Relaxed surfaces of Y3N2F2 (R-3m)

Miller indices refer to the conventional cell with roughly a = 3.5 Å, c = 27.7 Å. A slab's termination, or an adsorbate's site, needn't be the most stable one. Unless it was free, the lattice is the bulk crystal's, which may come from another functional.

A (0001) slab (4 F, 4 N and 6 Y atoms), relaxed in r2SCAN+rVV10:
14
Lattice="3.5088 0 0 -1.7544 3.0387 0 0 0 32.2051" pbc="T T F"
F 0 0 7.607
Y 1.754 1.013 8.806
N 0 2.026 10.01
Y 0 0 11.497
N 1.754 1.013 12.988
Y 0 2.026 14.19
F 0 0 15.353
F 0 2.026 16.852
Y 0 0 18.015
N 1.754 1.013 19.217
Y 0 2.026 20.708
N 0 0 22.195
Y 1.754 1.013 23.399
F 0 2.026 24.598

A (01-12) slab (8 F, 8 N and 12 Y atoms), relaxed in r2SCAN+rVV10:
28
Lattice="3.5088 0 0 0 9.4177 0 0 0 28.4798" pbc="T T F"
F 0 3.068 7.296
Y 1.754 2.07 8.247
N 0 0.913 9.258
Y 1.754 8.708 9.985
F 1.754 3.278 10.147
N 0 7.149 10.599
Y 1.754 5.735 11.168
Y 0 1.855 11.328
F 0 4.257 11.84
N 1.754 0.436 12.062
Y 0 8.118 12.825
N 1.754 6.391 13.391
F 0 2.472 13.59
Y 0 5.014 14.121
Y 1.754 1.135 14.359
F 1.754 3.677 14.89
N 0 9.177 15.089
Y 1.754 7.449 15.655
N 0 5.713 16.418
F 1.754 1.892 16.64
Y 1.754 4.294 17.152
Y 0 0.415 17.312
N 1.754 8.418 17.88
F 0 2.871 18.333
Y 0 6.859 18.495
N 1.754 5.237 19.222
Y 0 4.079 20.233
F 1.754 3.082 21.184

A (0 1 -1 11) slab (12 F, 12 N and 18 Y atoms), relaxed in r2SCAN+rVV10:
42
Lattice="3.5088 0 0 1.7544 14.4476 0 0 0 27.0475" pbc="T T F"
F 1.754 0.779 7.637
Y 3.509 2.301 8.082
N 1.754 3.783 8.454
Y 3.509 5.373 8.924
F 1.754 9.967 8.891
N 1.754 7.113 9.356
Y 3.509 8.689 9.437
F 1.754 12.891 9.494
Y 3.509 14.385 9.846
N 3.509 1.452 10.199
Y 1.754 3.13 10.809
F 3.509 10.485 11.121
N 3.509 4.881 11.263
Y 1.754 6.422 11.542
F 3.509 8.035 11.574
Y 1.754 12.028 11.662
N 3.509 13.531 12.024
Y 3.509 0.795 12.627
N 1.754 2.51 13.222
F 1.754 8.062 13.322
Y 3.509 4.023 13.511
Y 3.509 9.629 13.536
F 1.754 5.59 13.726
N 1.754 11.142 13.825
Y 3.509 12.857 14.421
N 3.509 0.121 15.024
Y 1.754 1.624 15.385
F 3.509 5.617 15.474
Y 1.754 7.23 15.506
N 3.509 8.771 15.785
F 3.509 3.167 15.926
Y 1.754 10.522 16.238
N 3.509 12.2 16.848
Y 1.754 13.714 17.201
F 1.754 0.76 17.553
Y 3.509 4.963 17.61
N 1.754 6.539 17.692
Y 3.509 8.279 18.124
F 1.754 3.685 18.157
N 1.754 9.869 18.594
Y 3.509 11.351 18.966
F 1.754 12.873 19.411

A (01-18) slab (10 F, 10 N and 15 Y atoms), relaxed in r2SCAN+rVV10:
35
Lattice="3.5088 0 0 0 12.2577 0 0 0 24.9554" pbc="T T F"
F 0 6.757 7.47
F 0 9.762 7.547
Y 1.754 11.301 7.757
N 0 0.562 7.946
Y 1.754 2.202 8.147
Y 1.754 5.547 8.163
N 0 3.98 8.33
F 1.754 7.591 9.579
Y 0 9.2 9.842
N 1.754 10.74 9.971
Y 0 0.238 10.354
F 1.754 5.226 10.374
N 1.754 2.055 10.542
Y 0 3.627 10.588
F 0 5.528 12.092
Y 1.754 7.118 12.062
N 0 8.646 12.129
Y 1.754 10.454 12.478
N 0 0.004 12.826
Y 1.754 1.532 12.893
F 0 3.122 12.864
Y 0 5.023 14.368
N 1.754 6.595 14.414
F 1.754 3.424 14.581
Y 0 8.412 14.601
N 1.754 10.168 14.984
Y 0 11.708 15.113
F 1.754 1.059 15.377
N 0 4.67 16.625
Y 1.754 3.103 16.792
Y 1.754 6.448 16.808
N 0 8.088 17.009
Y 1.754 9.607 17.199
F 0 11.145 17.409
F 0 1.893 17.485

A (10-11) slab (8 F, 8 N and 12 Y atoms), relaxed in r2SCAN+rVV10:
28
Lattice="3.5088 0 0 -1.7544 9.2529 0 0 0 31.246" pbc="T T F"
F 0 2.763 7.507
Y 1.754 2.214 8.777
N 0 1.362 10.049
F 1.754 3.827 10.331
Y 1.754 0.11 11.317
Y 0 2.918 11.701
N 1.754 8.178 12.451
N 1.754 1.922 12.891
F 0 4.602 13.273
Y 0 7.061 13.493
Y 0 0.624 14.198
F 1.754 5.973 14.559
Y 1.754 3.494 14.718
N 0 8.446 15.372
N 0 2.47 15.874
Y 1.754 7.422 16.528
F 1.754 4.943 16.687
Y 1.754 1.039 17.047
Y 0 3.856 17.752
F 0 6.314 17.973
N 1.754 8.995 18.355
N 1.754 2.738 18.795
Y 0 7.998 19.545
Y 0 1.554 19.929
F 1.754 7.09 20.915
N 1.754 0.302 21.197
Y 1.754 8.703 22.469
F 0 8.154 23.739

A (10-11) slab (12 F, 12 N and 18 Y atoms), relaxed in r2SCAN+rVV10:
42
Lattice="3.5088 0 0 -1.7544 9.2529 0 0 0 37.2868" pbc="T T F"
F 0 2.848 7.524
Y 1.754 2.294 8.803
N 0 1.403 10.04
F 1.754 3.885 10.373
Y 1.754 0.146 11.3
Y 0 2.942 11.73
N 1.754 8.18 12.422
N 1.754 1.93 12.911
F 0 4.609 13.32
Y 0 7.076 13.459
Y 0 0.643 14.179
F 1.754 5.98 14.586
Y 1.754 3.473 14.762
N 0 8.501 15.315
N 0 2.404 15.92
Y 1.754 7.442 16.453
F 1.754 4.821 16.728
Y 1.754 1.006 17.129
F 0 6.422 17.58
Y 0 3.781 17.821
N 1.754 8.883 18.314
N 1.754 2.699 18.973
Y 0 7.801 19.466
F 0 5.159 19.707
Y 0 1.323 20.158
F 1.754 6.76 20.559
Y 1.754 4.139 20.834
N 0 9.178 21.366
N 0 3.081 21.972
Y 1.754 8.109 22.525
F 1.754 5.602 22.701
Y 1.754 1.686 23.108
Y 0 4.506 23.827
F 0 6.973 23.967
N 0 0.399 24.376
N 1.754 3.401 24.864
Y 0 8.64 25.557
Y 0 2.182 25.986
F 1.754 7.697 26.913
N 1.754 0.926 27.247
Y 0 0.034 28.484
F 0 8.733 29.763

A (01-15) slab (8 F, 8 N and 12 Y atoms), relaxed in r2SCAN+rVV10:
28
Lattice="3.5088 0 0 1.7544 10.4995 0 0 0 24.8912" pbc="T T F"
F 3.509 2.985 7.101
Y 1.754 1.868 7.995
N 3.509 0.369 8.452
Y 3.509 9.044 8.653
N 1.754 7.373 8.762
Y 3.509 5.848 8.909
F 1.754 4.191 8.954
F 1.754 1.998 10.215
Y 3.509 0.469 10.74
N 3.509 9.424 11.003
N 3.509 5.768 11.205
Y 1.754 7.583 11.198
Y 1.754 4.254 11.473
F 3.509 2.691 11.827
F 3.509 0.479 13.064
Y 3.509 9.416 13.418
Y 3.509 6.087 13.693
N 1.754 7.902 13.686
N 1.754 4.247 13.889
Y 3.509 2.702 14.151
F 1.754 1.173 14.676
F 3.509 9.479 15.937
Y 1.754 7.822 15.983
N 3.509 6.297 16.129
Y 1.754 4.626 16.238
N 3.509 2.801 16.439
Y 1.754 1.303 16.897
F 3.509 0.186 17.79

A (02-27) slab (16 F, 16 N and 24 Y atoms), relaxed in r2SCAN+rVV10:
56
Lattice="3.5088 0 0 1.7544 19.7137 0 0 0 28.1222" pbc="T T F"
F 3.509 3.104 7.321
Y 1.754 1.887 7.978
F 3.509 12.38 8.576
N 3.509 0.595 8.815
Y 3.509 18.591 9.262
Y 1.754 11.417 9.639
N 1.754 16.958 9.63
Y 3.509 15.482 9.988
F 1.754 2.779 10.064
N 3.509 9.982 10.268
F 1.754 13.842 10.257
Y 1.754 8.204 10.747
Y 3.509 1.199 10.996
N 3.509 6.553 11.07
Y 1.754 5.054 11.423
N 3.509 19.4 11.5
F 1.754 11.845 11.811
F 3.509 3.488 11.869
Y 1.754 17.558 11.979
N 3.509 15.768 12.261
Y 3.509 10.405 12.532
Y 1.754 14.3 12.741
N 1.754 8.906 13.001
F 3.509 1.441 13.325
F 3.509 12.792 13.297
Y 3.509 7.118 13.458
N 1.754 5.318 13.729
Y 3.509 19.711 13.887
Y 3.509 3.849 14.236
N 1.754 18.242 14.393
Y 3.509 16.442 14.664
F 1.754 2.404 14.797
F 3.509 10.768 14.826
N 1.754 14.653 15.121
Y 1.754 9.26 15.381
Y 3.509 13.154 15.591
N 3.509 7.792 15.861
Y 1.754 6.001 16.143
F 1.754 0.358 16.253
F 1.754 11.715 16.311
N 3.509 4.159 16.622
Y 1.754 18.506 16.699
Y 1.754 2.647 17.126
N 3.509 17.007 17.052
Y 1.754 15.356 17.375
F 1.754 9.718 17.865
N 3.509 13.577 17.854
F 3.509 1.066 18.059
Y 3.509 8.078 18.134
N 1.754 6.602 18.492
Y 1.754 12.142 18.484
Y 3.509 4.969 18.86
N 1.754 3.251 19.307
F 3.509 11.18 19.547
Y 3.509 1.959 20.144
F 1.754 0.742 20.801

A (31-45) slab (26 F, 26 N and 39 Y atoms), relaxed in r2SCAN+rVV10:
91
Lattice="9.4177 0 0 1.9609 12.4982 0 0 0 29.7937" pbc="T T F"
F 4.66 12.058 7.524
F 3.541 2.825 8.255
Y 3.769 10.268 8.528
Y 2.545 1.083 9.188
N 2.596 8.61 9.409
F 4.989 5.911 9.528
F 5.422 9.512 9.824
Y 3.462 4.296 9.886
Y 10.44 6.829 10.126
N 3.368 11.702 10.117
F 4.139 0.259 10.619
Y 4.156 7.652 10.666
N 2.336 2.565 10.91
N 9.011 5.169 11.012
Y 1.791 10.037 11.023
Y 7.682 3.424 11.327
F 5.072 3.835 11.399
N 2.768 5.952 11.533
Y 0.566 0.81 11.736
N 9.684 8.3 11.708
Y 4.912 11.043 11.651
F 6.234 1.75 12.194
F 5.787 7.062 12.29
Y 3.82 1.854 12.442
Y 1.267 4.206 12.388
Y 8.19 6.637 12.406
N 3.558 9.289 12.436
N 10.396 11.641 12.566
F 6.864 4.781 12.967
N 8.978 2.568 13.119
F 6.539 10.428 13.119
N 2.322 0.148 13.248
Y 4.366 5.209 13.239
Y 8.938 9.945 13.217
Y 1.924 7.575 13.326
Y 7.549 0.788 13.872
F 7.514 8.264 13.879
N 3.046 3.452 14.029
N 9.603 5.912 14.113
Y 5.058 8.56 14.075
Y 2.606 10.935 14.179
F 5.094 1.136 14.317
F 8.252 11.508 14.72
Y 8.275 4.114 14.787
N 3.693 6.807 14.849
Y 1.307 1.765 14.897
N 10.3 9.221 14.945
Y 5.718 11.914 15.007
F 5.741 4.52 15.074
F 6.939 2.394 15.476
Y 1.969 5.093 15.615
Y 8.936 7.469 15.718
N 4.39 10.117 15.68
N 8.986 0.078 15.764
Y 4.484 2.742 15.921
F 6.48 7.764 15.915
N 9.71 3.382 16.546
Y 2.652 8.454 16.468
Y 5.055 6.083 16.577
Y 9.628 10.819 16.555
N 3.054 0.962 16.675
F 7.455 5.6 16.675
F 7.129 11.247 16.826
N 3.597 4.388 17.227
Y 8.213 1.676 17.352
N 10.435 6.739 17.358
Y 5.803 9.391 17.388
Y 3.308 11.822 17.406
F 8.206 8.967 17.504
F 5.798 1.78 17.6
Y 2.048 2.72 18.058
Y 9.081 4.985 18.143
N 4.309 7.728 18.086
N 1.807 10.076 18.261
F 8.922 12.193 18.394
Y 4.35 0.106 18.467
Y 2.785 5.991 18.771
N 4.982 10.859 18.781
N 0.278 0.965 18.883
Y 9.838 8.377 19.128
F 7.893 3.272 19.175
N 1.208 4.326 19.677
Y 3.553 9.199 19.667
Y 10.532 11.732 19.908
F 8.571 6.517 19.97
F 9.004 10.117 20.266
N 1.979 7.419 20.384
Y 9.488 2.447 20.606
Y 10.224 5.76 21.265
F 8.492 0.705 21.539
F 9.333 3.97 22.27

A (02-21) slab (16 F, 16 N and 24 Y atoms), relaxed in r2SCAN+rVV10 with the first 34 atoms held:
56
Lattice="3.5088 0 0 -1.7544 18.4224 0 0 0 31.5638" pbc="T T F"
F 0 12.809 12.201
Y 0 15.456 12.347
N 1.754 1.207 12.577
N 1.754 7.419 12.919
Y 1.754 11.593 13.149
F 1.754 14.24 13.294
Y 1.754 18.088 13.506
F 0 3.514 13.718
Y 0 6.161 13.864
N 0 10.335 14.094
N 0 16.547 14.436
Y 1.754 2.298 14.666
F 1.754 4.945 14.811
Y 1.754 8.794 15.023
F 1.754 12.642 15.235
Y 1.754 15.289 15.381
N 0 1.04 15.611
N 0 7.252 15.953
Y 0 11.426 16.183
F 0 14.073 16.329
Y 0 17.921 16.54
F 1.754 3.347 16.752
Y 1.754 5.994 16.898
N 1.754 10.168 17.128
N 1.754 16.38 17.47
Y 0 2.131 17.7
F 0 4.778 17.846
Y 0 8.626 18.057
F 0 12.475 18.269
Y 0 15.122 18.415
N 1.754 0.873 18.645
N 1.754 7.085 18.987
Y 1.754 11.259 19.217
F 1.754 13.906 19.363
F 0 3.08 7.444
Y 1.754 2.347 8.618
F 1.754 12.848 9.641
N 0 1.231 9.672
Y 0 11.527 10.144
F 1.754 3.6 10.458
Y 0 18.171 10.651
N 1.754 10.431 11.21
N 1.754 16.744 11.512
Y 0 2.426 11.615
Y 0 8.867 12.111
Y 1.754 17.848 19.452
Y 0 5.866 19.948
N 0 9.97 20.052
N 0 16.283 20.353
Y 1.754 8.544 20.913
F 1.754 4.692 21.106
Y 1.754 15.188 21.42
N 0 7.061 21.892
F 0 13.867 21.922
Y 1.754 5.945 22.946
F 0 5.212 24.12

A (31-42) slab (26 F, 26 N and 39 Y atoms), relaxed in r2SCAN+rVV10:
91
Lattice="9.4177 0 0 -2.6146 12.378 0 0 0 29.2294" pbc="T T F"
F 2.583 0.551 7.347
F 2.393 3.926 8.242
Y -0.053 10.948 8.389
Y 1.861 1.913 9
N -0.67 8.969 9.172
F 2.567 7.236 9.692
Y 1.605 5.212 9.84
Y 7.834 6.727 9.762
F 1.625 10.747 9.814
N -1.035 12.131 9.948
F 3.665 1.904 10.402
N 6.959 4.644 10.529
Y 1.004 8.588 10.6
Y 6.363 2.519 10.725
N 1.037 3.178 10.741
Y -2.045 9.999 10.689
N 6.461 7.802 11.249
Y 0.013 0.897 11.417
N 0.208 6.491 11.366
F 5.465 0.484 11.532
F 3.149 5.227 11.59
Y 0.571 12.063 11.576
Y 5.558 5.713 11.811
Y -0.682 4.311 12.082
N 5.864 11.153 12.095
F 4.9 3.423 12.278
N -0.289 9.9 12.26
Y 2.482 3.005 12.441
F 2.538 8.612 12.364
N 7.693 2.15 12.647
Y 5.018 9.044 12.611
Y -1.33 7.669 13.019
N 1.737 0.872 13.086
Y 1.767 6.328 13.245
F 4.216 6.954 13.248
Y 4.324 12.358 13.283
F 1.811 11.787 13.512
N 6.986 5.486 13.638
N 1.07 4.195 13.91
Y -1.949 11.044 13.872
F 3.68 10.245 14.015
Y 1.158 9.665 14.071
Y 6.303 3.311 14.22
F 3.791 2.807 14.428
N 6.378 8.834 14.484
Y 0 1.989 14.615
N 0.425 7.522 14.746
F 5.626 1.171 14.801
Y 3.115 0.668 15.009
F 3.123 6.111 15.214
Y 5.646 6.692 15.158
N 5.733 12.161 15.319
Y -0.666 5.312 15.358
N -0.183 10.87 15.591
F 4.992 4.57 15.717
Y 2.479 3.999 15.947
F 2.587 9.403 15.981
Y 5.036 10.029 15.984
N 7.681 3.106 16.144
Y -1.284 8.688 16.21
N 1.725 1.828 16.583
Y 1.786 7.313 16.618
Y 6.936 0.974 16.788
F 4.265 7.744 16.865
F 4.518 0.556 16.951
N 7.092 6.456 16.969
N 0.94 5.203 17.134
Y -1.932 12.045 17.147
Y 1.245 10.644 17.419
F 3.654 11.129 17.639
F 3.953 3.494 17.697
Y 6.232 4.294 17.653
Y -0.013 3.081 17.812
N 6.595 9.866 17.864
N 0.342 8.554 17.981
N 8.381 0.801 18.489
Y 3.055 1.46 18.505
Y -0.57 6.358 18.541
Y 5.799 7.769 18.629
N -0.156 11.713 18.701
F 5.753 2.074 18.827
N 7.838 4.225 19.281
F 5.178 5.609 19.415
Y 5.198 11.145 19.39
F 4.237 9.12 19.538
Y -1.031 9.629 19.468
N 7.473 7.388 20.058
Y 7.557 2.065 20.229
Y 6.857 5.408 20.84
F 7.025 0.053 20.987
F 6.835 3.428 21.882

A (13-41) slab (26 F, 26 N and 39 Y atoms), relaxed in r2SCAN+rVV10:
91
Lattice="10.645 0 0 4.284 10.9356 0 0 0 28.5429" pbc="T T F"
F 2.373 1.438 7.265
Y 7.083 10.377 8.18
F 11.803 4.49 8.273
Y 1.112 2.367 8.881
N 7.216 8.302 8.972
Y 6.96 5.881 9.408
F 4.404 0.039 9.524
F 10.712 7.546 9.615
N 1.42 0.181 9.724
Y 10.421 5.366 9.747
N 6.703 3.56 10.022
Y 6.772 1.347 10.113
Y 5.422 8.749 10.351
Y 8.857 8.447 10.503
F 2.778 2.81 10.579
N 10.449 3.212 10.557
N 5.163 6.357 10.741
F 10.663 10.113 10.856
Y 10.109 0.701 11.058
N 8.575 6.107 11.132
Y 4.917 4.06 11.154
Y 2.803 0.513 11.508
F 4.955 1.688 11.55
F 11.685 5.792 11.605
N 14.114 9.292 11.604
Y 8.33 3.705 11.731
Y 3.288 7.022 11.999
N 7.984 1.305 12.143
N 6.967 9.142 12.063
Y 11.693 3.422 12.401
F 3.119 4.694 12.513
F 9.928 8.498 12.603
Y 12.157 9.894 12.632
Y 6.592 6.642 12.671
N 0.955 1.123 12.901
N 6.181 4.191 13.122
Y 9.91 6.287 13.182
F 12.162 7.651 13.332
F 3.911 0.607 13.55
Y 4.863 9.612 13.528
Y 6.169 1.891 13.59
N 9.872 4.012 13.739
N 4.488 7.138 13.971
Y 8.217 9.258 14.01
F 10.416 10.547 14.03
Y 9.488 1.579 14.271
F 2.2 3.546 14.513
Y 4.399 4.835 14.533
N 8.128 6.955 14.572
N 13.389 10.081 14.804
Y 2.163 1.267 14.953
F 4.421 2.551 14.993
Y 7.753 4.482 15.015
F 11.099 6.443 15.211
Y 13.351 7.806 15.361
N 6.435 9.903 15.421
N 7.377 2.035 15.642
Y 11.104 4.199 15.911
F 2.688 5.595 15.94
Y 6.024 7.452 15.872
F 9.497 9.399 16.03
Y 11.568 10.671 16.142
N 10.993 1.853 16.399
N 5.649 4.951 16.48
Y 9.328 7.072 16.543
Y 4.285 10.389 16.812
N 9.147 4.801 16.939
F 11.576 8.301 16.938
F 3.377 1.47 16.993
Y 5.529 2.644 17.035
N 4.04 7.987 17.411
Y 7.699 10.034 17.389
Y 8.868 2.457 17.485
F 1.953 3.98 17.687
N 7.453 7.736 17.802
F 5.554 0.348 17.964
Y 3.759 5.646 18.04
N 12.812 10.881 17.986
Y 7.194 5.344 18.192
Y 1.56 1.811 18.43
N 5.913 10.533 18.521
N 6.912 2.977 18.819
Y 12.84 8.727 18.796
F 12.549 6.547 18.928
F 3.928 3.119 19.019
Y 5.655 8.212 19.135
N 5.4 5.792 19.571
Y 7.22 0.791 19.662
F 11.458 9.604 20.27
Y 5.533 3.716 20.363
F 5.959 1.72 21.278
